Relaxed structures: Pm-3n V3Sn(110) on I-42d CuInSe2(110)

3 cells of V3Sn(110) on 2 of CuInSe2(110), with [1-11] along [1-10]; the film is strained by −3.8% and −4.1% in the plane and +5.0% along its normal. The learned potential PET-MAD placed the film on the substrate, for up to three pairs of terminations. DFT then relaxed up to 6 Å on each side of the interface, with the rest of the substrate held and the rest of the film rigid, and the same atoms of each slab alone.

The interface (22 Cu, 22 In, 44 Se, 24 Sn and 72 V atoms), relaxed in r2SCAN+rVV10:
184
Lattice="4.7131 6.689 0 -9.4933 6.689 0 0 0 50.4" pbc="T T F"
Se -6.941 7.616 7.509
Se 0.162 7.616 7.509
Se -2.388 4.078 7.675
Se -4.778 10.767 7.675
In -9.012 6.515 8.38
In -1.908 6.515 8.38
Cu -6.826 9.763 8.397
Cu 0.277 9.763 8.397
Cu -6.184 6.815 9.618
Cu 0.919 6.815 9.618
Se -5.91 4.343 9.721
Se 1.193 4.343 9.721
In -1.187 3.265 9.822
In -3.577 9.954 9.822
Se -3.761 7.378 9.953
Se 3.342 7.378 9.953
Se -7.209 7.451 11.721
Se -0.106 7.451 11.721
In -4.744 3.377 11.845
In 2.359 3.377 11.845
Cu -2.399 6.683 11.828
Cu 4.705 6.683 11.828
Se -2.302 4.273 11.979
Se -4.692 10.962 11.979
Se -1.115 0.937 13.769
Se -3.506 7.626 13.769
Cu -1.195 3.345 13.893
In -5.942 6.689 13.893
In 1.161 6.689 13.893
Cu -3.585 10.034 13.893
Se 1.099 4.08 14.016
Se -1.291 10.769 14.016
Se -2.453 4.08 15.815
Se -4.843 10.769 15.815
In 0 0 15.939
Cu -4.747 3.344 15.939
Cu 2.357 3.344 15.939
In -2.39 6.689 15.939
Se -7.057 7.626 16.062
Se 0.046 7.626 16.062
Se -5.862 4.282 17.861
Se 1.241 4.282 17.861
In -1.195 3.345 17.984
Cu -5.942 6.689 17.984
Cu 1.161 6.689 17.984
In -3.585 10.034 17.984
Se -3.648 7.424 18.108
Se 3.455 7.424 18.108
Se -7.199 7.424 19.907
Se -0.096 7.424 19.907
Cu 0 0 20.03
In -4.747 3.344 20.03
In 2.357 3.344 20.03
Cu -2.39 6.689 20.03
Se -2.31 4.282 20.154
Se -4.701 10.971 20.154
Se -1.115 0.937 21.952
Se -3.506 7.626 21.952
Cu -1.195 3.345 22.076
In -5.942 6.689 22.076
In 1.161 6.689 22.076
Cu -3.585 10.034 22.076
Se 1.099 4.08 22.199
Se -1.291 10.769 22.199
Se -5.125 10.954 23.628
Cu -4.598 3.421 24.118
In -2.296 6.557 24.065
Se -7.207 7.53 24.131
Cu -7.218 9.886 24.097
Se -2.278 3.998 24.32
Se 0.109 7.679 24.283
In 4.285 6.938 24.489
In -3.784 9.915 25.41
Cu 1.967 6.769 25.644
Se -1.474 10.891 25.823
Se 1.466 4.481 25.927
Cu -6.047 6.654 26.107
Se -3.728 7.45 26.31
In -1.039 4.139 26.955
Se -7.915 7.742 27.202
Se -2.208 1.59 27.44
Se -4.63 11.051 27.944
Se -3.946 4.39 28.064
In 2.118 3.473 28.291
In -1.848 9.834 28.263
Cu -4.672 6.632 28.442
Cu -4.717 13.308 28.571
Se 0.061 6.543 28.749
V -0.5 2.43 29.297
V 0.713 8.983 29.33
V -2.257 7.241 29.403
V -7.01 7.271 29.367
V -4.604 9.038 29.366
V 2.426 7.008 29.472
V -1.054 4.833 30.194
V -5.621 4.968 30.215
V -5.768 11.573 30.227
V -3.271 11.561 30.174
V -3.252 4.896 30.323
V 1.298 4.919 30.412
V -6.906 9.068 30.924
V -2.18 9.052 30.889
V 0.217 0.628 30.972
V -4.505 7.345 30.963
V -2.184 2.28 31.063
V 0.202 7.357 31.13
Sn 0.185 3.123 32.007
Sn -4.534 3.2 31.994
Sn -6.889 6.558 32.008
Sn -4.537 9.883 31.982
Sn 2.598 6.512 32.112
Sn -2.159 6.574 32.074
V -2.159 4.021 33.032
V 2.559 3.961 32.986
V -4.528 5.732 32.991
V 0.209 5.686 33.004
V -2.172 10.694 32.967
V -4.522 12.408 32.998
V -0.957 1.514 33.847
V -8.08 8.194 33.831
V -5.707 8.216 33.815
V -3.365 8.235 33.836
V -0.969 8.225 33.824
V 1.369 8.216 33.824
V -6.89 5.731 34.649
V -4.541 10.659 34.64
V -4.514 3.983 34.657
V 0.209 3.963 34.658
V -2.161 5.731 34.684
V 2.585 5.717 34.693
Sn -2.15 3.184 35.64
Sn -9.262 6.53 35.644
Sn -4.527 6.53 35.644
Sn 0.209 6.53 35.644
Sn -6.908 9.873 35.64
Sn -2.172 9.873 35.64
V 0.218 2.384 36.642
V -6.895 7.335 36.645
V -2.16 7.335 36.645
V 2.576 7.335 36.645
V -4.539 9.072 36.642
V 0.196 9.072 36.642
V -5.706 4.854 37.472
V -3.338 4.853 37.467
V -0.971 4.854 37.472
V 1.398 4.853 37.467
V -5.729 11.543 37.472
V -3.36 11.542 37.467
V 0.228 0.644 38.298
V -2.144 2.381 38.298
V -4.53 7.333 38.298
V 0.206 7.333 38.298
V -6.902 9.07 38.298
V -2.167 9.07 38.298
Sn -4.514 3.189 39.262
Sn 0.222 3.189 39.262
Sn -6.897 6.522 39.26
Sn -2.161 6.522 39.26
Sn 2.574 6.522 39.26
Sn -4.536 9.878 39.262
V -2.146 4.04 40.31
V 2.589 4.04 40.31
V -4.527 5.673 40.308
V 0.208 5.673 40.308
V -2.169 10.729 40.31
V -4.549 12.362 40.308
V -0.964 1.514 41.03
V -8.084 8.196 41.027
V -5.722 8.203 41.03
V -3.349 8.196 41.027
V -0.987 8.203 41.03
V 1.387 8.196 41.027
V -4.527 3.931 41.918
V 0.209 3.931 41.918
V -6.899 5.787 41.915
V -2.163 5.787 41.915
V 2.572 5.787 41.915
V -4.549 10.62 41.918
Sn -2.158 3.145 42.976
Sn -9.267 6.565 42.975
Sn -4.532 6.565 42.975
Sn 0.204 6.565 42.975
Sn -6.915 9.834 42.976
Sn -2.18 9.834 42.976

The strained slab of Pm-3n V3Sn(110) alone (24 Sn and 72 V atoms), relaxed in r2SCAN+rVV10:
96
Lattice="4.7131 6.689 0 -9.4933 6.689 0 0 0 26.88" pbc="T T F"
V 0.211 2.521 6.645
V -6.905 7.201 6.646
V -2.17 7.201 6.646
V 2.563 7.201 6.646
V -4.546 9.21 6.647
V 0.183 9.21 6.646
V -3.358 4.859 7.53
V 1.378 4.859 7.531
V -3.38 11.548 7.532
V -5.717 4.856 7.551
V -0.982 4.855 7.55
V -5.738 11.546 7.551
V 0.209 0.65 7.927
V -2.154 2.372 7.923
V -4.549 7.34 7.93
V 0.187 7.34 7.93
V -6.91 9.062 7.925
V -2.176 9.062 7.929
Sn 0.212 3.098 9.255
Sn -6.914 6.613 9.256
Sn -2.178 6.611 9.255
Sn 2.558 6.612 9.255
Sn -4.547 9.789 9.257
Sn 0.19 9.79 9.256
V -2.158 4.042 10.214
V 2.575 4.042 10.214
V -4.543 5.671 10.212
V 0.193 5.67 10.212
V -2.181 10.732 10.213
V -4.565 12.36 10.212
V -0.97 1.507 11.1
V -8.102 8.197 11.098
V -5.726 8.197 11.1
V -3.364 8.196 11.097
V -0.991 8.198 11.098
V 1.369 8.197 11.096
V -4.535 3.99 11.861
V 0.201 3.99 11.859
V -6.904 5.712 11.861
V -2.169 5.713 11.861
V 2.567 5.712 11.861
V -4.556 10.68 11.861
Sn -2.163 3.177 12.86
Sn -4.54 6.523 12.864
Sn 0.196 6.523 12.864
Sn -6.921 9.866 12.86
Sn -2.185 9.866 12.86
Sn -4.562 13.212 12.864
V 0.205 2.377 13.863
V -6.908 7.329 13.865
V -2.173 7.329 13.865
V 2.563 7.329 13.865
V -4.553 9.066 13.863
V 0.183 9.066 13.863
V -5.719 4.847 14.692
V -3.351 4.847 14.687
V -0.984 4.847 14.692
V 1.385 4.847 14.687
V -5.742 11.536 14.692
V -3.373 11.536 14.687
V 0.215 0.637 15.518
V -2.158 2.375 15.518
V -4.543 7.327 15.518
V 0.193 7.327 15.518
V -6.915 9.064 15.518
V -2.18 9.064 15.518
Sn 0.209 3.183 16.483
Sn -6.91 6.516 16.48
Sn -2.174 6.516 16.48
Sn 2.561 6.516 16.48
Sn -4.549 9.872 16.483
Sn 0.187 9.872 16.483
V -2.159 4.034 17.53
V 2.576 4.034 17.53
V -4.54 5.666 17.529
V 0.195 5.666 17.529
V -2.182 10.723 17.53
V -4.562 12.355 17.529
V -0.977 1.508 18.25
V -8.097 8.19 18.247
V -5.735 8.197 18.25
V -3.362 8.19 18.247
V -1 8.197 18.25
V 1.374 8.19 18.247
V -4.54 3.924 19.138
V 0.196 3.924 19.138
V -6.912 5.781 19.135
V -2.177 5.781 19.135
V 2.559 5.781 19.135
V -4.562 10.613 19.138
Sn -2.171 3.138 20.197
Sn -9.28 6.558 20.196
Sn -4.545 6.558 20.196
Sn 0.191 6.558 20.196
Sn -6.928 9.827 20.197
Sn -2.193 9.827 20.197

The interface (22 Cu, 22 In, 44 Se, 24 Sn and 72 V atoms), relaxed in r2SCAN+rVV10:
184
Lattice="4.7131 6.689 0 -9.4933 6.689 0 0 0 50.4" pbc="T T F"
Se -6.941 7.616 7.003
Se 0.162 7.616 7.003
Se -2.388 4.078 7.17
Se -4.778 10.767 7.17
In -9.012 6.515 7.875
In -1.908 6.515 7.875
Cu -6.826 9.763 7.891
Cu 0.277 9.763 7.891
Cu -6.184 6.815 9.112
Cu 0.919 6.815 9.112
Se -5.91 4.343 9.215
Se 1.193 4.343 9.215
In -1.187 3.265 9.317
In -3.577 9.954 9.317
Se -3.761 7.378 9.448
Se 3.342 7.378 9.448
Se -7.209 7.451 11.216
Se -0.106 7.451 11.216
In -4.744 3.377 11.339
In 2.359 3.377 11.339
Cu -2.399 6.683 11.323
Cu 4.705 6.683 11.323
Se -2.302 4.273 11.474
Se -4.692 10.962 11.474
Se -1.115 0.937 13.264
Se -3.506 7.626 13.264
Cu -1.195 3.345 13.388
In -5.942 6.689 13.388
In 1.161 6.689 13.388
Cu -3.585 10.034 13.388
Se 1.099 4.08 13.511
Se -1.291 10.769 13.511
Se -2.453 4.08 15.31
Se -4.843 10.769 15.31
In 0 0 15.433
Cu -4.747 3.344 15.433
Cu 2.357 3.344 15.433
In -2.39 6.689 15.433
Se -7.057 7.626 15.557
Se 0.046 7.626 15.557
Se -5.862 4.282 17.355
Se 1.241 4.282 17.355
In -1.195 3.345 17.479
Cu -5.942 6.689 17.479
Cu 1.161 6.689 17.479
In -3.585 10.034 17.479
Se -3.648 7.424 17.603
Se 3.455 7.424 17.603
Se -7.199 7.424 19.401
Se -0.096 7.424 19.401
Cu 0 0 19.525
In -4.747 3.344 19.525
In 2.357 3.344 19.525
Cu -2.39 6.689 19.525
Se -2.31 4.282 19.648
Se -4.701 10.971 19.648
Se -1.115 0.937 21.447
Se -3.506 7.626 21.447
Cu -1.195 3.345 21.57
In -5.942 6.689 21.57
In 1.161 6.689 21.57
Cu -3.585 10.034 21.57
Se 1.099 4.08 21.694
Se -1.291 10.769 21.694
Se -2.604 4.134 23.316
Se -4.81 10.65 23.549
In -4.738 13.2 23.494
In -2.426 6.743 23.643
Cu -7.112 10 23.615
Se -7.078 7.569 23.72
Se 0.039 7.618 23.763
Cu -0.177 10.085 23.793
In -0.984 3.273 25.143
Cu -5.83 6.345 25.394
Cu 1.205 6.318 25.413
Se 3.414 7.387 25.583
Se 1.394 3.972 25.74
Se -3.791 7.593 25.662
Se -1.363 10.743 25.866
In -4.06 10.389 26.18
Se -2.723 4.247 26.869
Cu -2.441 6.753 27.43
Cu 0.073 0.338 27.478
Se 0.058 7.051 27.508
Se -6.963 7.184 27.507
In 1.179 2.688 28.419
Sn -5.742 4.762 28.6
Sn -5.774 11.653 28.614
In 1.456 8.921 28.704
Sn -1.218 4.86 28.933
Se -3.506 8.486 29.074
V -8.089 6.104 29.619
V 1.231 5.946 29.684
V -1.14 7.748 29.738
V -5.848 7.769 29.675
V -0.877 1.02 29.822
V -3.619 5.987 29.873
V -2.263 10.123 30.658
V -4.619 10.164 30.719
V -6.95 10.275 30.715
V -4.638 3.547 30.804
V 0.115 3.499 30.794
V -2.308 3.466 30.985
V -8.207 7.784 31.137
V -5.756 5.978 31.234
V 1.342 7.719 31.22
V 3.646 5.956 31.279
V -1.106 5.992 31.37
V -3.409 7.69 31.472
Sn 1.299 5.26 32.44
Sn -5.844 8.45 32.405
Sn -3.428 11.955 32.357
Sn -1.02 1.719 32.494
Sn -3.462 5.241 32.535
Sn -1.039 8.46 32.456
V -3.411 2.652 33.415
V 1.33 2.685 33.42
V -5.838 4.335 33.413
V -1.048 4.327 33.408
V -3.461 9.361 33.376
V -5.785 11.035 33.363
V -9.322 6.816 34.292
V -6.99 6.832 34.277
V 0.126 6.84 34.288
V 2.496 6.827 34.301
V -4.656 6.882 34.278
V -2.243 6.866 34.273
V -1.046 2.627 35.072
V -3.421 4.364 35.071
V 1.314 4.364 35.071
V -5.804 9.316 35.072
V -1.069 9.316 35.072
V -3.443 11.053 35.071
Sn -5.79 5.171 36.071
Sn -1.055 5.171 36.071
Sn -8.171 8.514 36.075
Sn -3.436 8.514 36.075
Sn 1.299 8.514 36.075
Sn -5.813 11.86 36.071
V -1.045 1.019 37.075
V -8.159 5.971 37.073
V -3.423 5.971 37.073
V 1.312 5.971 37.073
V -5.803 7.708 37.075
V -1.068 7.708 37.075
V -4.597 3.502 37.845
V 0.139 3.502 37.845
V -4.619 10.191 37.845
V -2.239 3.501 37.851
V -6.997 10.19 37.851
V -2.261 10.19 37.851
V -5.794 5.978 38.748
V -1.059 5.978 38.748
V 3.677 5.977 38.748
V -8.17 7.699 38.722
V -3.435 7.698 38.722
V 1.301 7.698 38.722
Sn -1.045 1.87 39.667
Sn -3.425 5.137 39.676
Sn 1.311 5.137 39.676
Sn -5.803 8.559 39.667
Sn -1.067 8.559 39.667
Sn -3.447 11.826 39.676
V -3.415 2.672 40.779
V 1.321 2.672 40.779
V -3.437 9.361 40.779
V -5.79 4.354 40.852
V -1.055 4.354 40.852
V -5.813 11.043 40.852
V -9.349 6.851 41.424
V -6.991 6.856 41.422
V -4.613 6.851 41.424
V -2.255 6.856 41.422
V 0.122 6.851 41.424
V 2.48 6.856 41.422
V -1.045 2.498 42.31
V -3.39 4.351 42.305
V 1.345 4.351 42.305
V -5.802 9.187 42.31
V -1.067 9.187 42.31
V -3.412 11.04 42.305
Sn -8.17 8.426 43.446
Sn -3.435 8.426 43.446
Sn 1.301 8.426 43.446

The strained slab of Pm-3n V3Sn(110) alone (24 Sn and 72 V atoms), relaxed in r2SCAN+rVV10:
96
Lattice="4.7131 6.689 0 -9.4933 6.689 0 0 0 28" pbc="T T F"
Sn -5.515 4.98 6.621
Sn -0.78 4.981 6.621
Sn -5.537 11.67 6.62
V -0.637 0.984 7.732
V -5.396 7.672 7.732
V -0.658 7.673 7.732
V -7.864 5.731 7.752
V -3.129 5.733 7.753
V 1.607 5.732 7.753
V -2.226 3.434 8.573
V -6.984 10.122 8.573
V -2.249 10.122 8.573
V -4.549 3.461 8.68
V 0.187 3.461 8.679
V -4.572 10.15 8.679
V -8.208 7.633 9.219
V -3.473 7.634 9.218
V 1.263 7.634 9.219
V -5.76 5.952 9.268
V -1.024 5.952 9.268
V 3.711 5.953 9.268
Sn -1.069 1.742 10.364
Sn -3.372 5.153 10.394
Sn 1.364 5.153 10.394
Sn -5.827 8.431 10.364
Sn -1.092 8.431 10.364
Sn -3.395 11.842 10.394
V -3.431 2.59 11.346
V 1.305 2.59 11.346
V -3.453 9.278 11.346
V -5.729 4.282 11.357
V -0.993 4.282 11.358
V -5.751 10.971 11.358
V -9.352 6.804 12.184
V -6.993 6.813 12.213
V -4.616 6.804 12.185
V -2.257 6.813 12.214
V 0.119 6.803 12.184
V 2.478 6.813 12.214
V -1.072 2.59 13
V -3.447 4.327 12.999
V 1.289 4.327 12.999
V -5.83 9.279 13
V -1.094 9.279 13
V -3.469 11.016 12.999
Sn -5.816 5.134 13.999
Sn -1.08 5.134 13.999
Sn -8.197 8.477 14.003
Sn -3.462 8.477 14.003
Sn 1.274 8.477 14.003
Sn -5.838 11.823 13.999
V -1.071 0.983 15.003
V -8.184 5.934 15.001
V -3.449 5.934 15.001
V 1.287 5.934 15.001
V -5.829 7.672 15.003
V -1.093 7.672 15.003
V -4.622 3.465 15.773
V -2.265 3.464 15.779
V 0.113 3.465 15.773
V -7.022 10.153 15.779
V -4.645 10.154 15.773
V -2.287 10.153 15.779
V -5.82 5.941 16.675
V -1.084 5.941 16.675
V 3.651 5.941 16.675
V -8.196 7.662 16.65
V -3.461 7.662 16.65
V 1.275 7.662 16.65
Sn -1.07 1.833 17.595
Sn -3.45 5.1 17.604
Sn 1.285 5.1 17.604
Sn -5.828 8.522 17.595
Sn -1.093 8.522 17.595
Sn -3.473 11.789 17.604
V -3.44 2.636 18.707
V 1.295 2.636 18.707
V -3.463 9.325 18.707
V -5.816 4.318 18.78
V -1.081 4.318 18.78
V -5.838 11.007 18.78
V -7.016 6.82 19.35
V -2.281 6.82 19.35
V 2.454 6.82 19.35
V -9.374 6.814 19.351
V -4.639 6.814 19.351
V 0.097 6.814 19.351
V -1.07 2.462 20.238
V -3.416 4.315 20.233
V 1.32 4.315 20.233
V -5.828 9.151 20.238
V -1.092 9.151 20.238
V -3.438 11.004 20.233
Sn -8.196 8.39 21.374
Sn -3.46 8.39 21.374
Sn 1.275 8.39 21.374
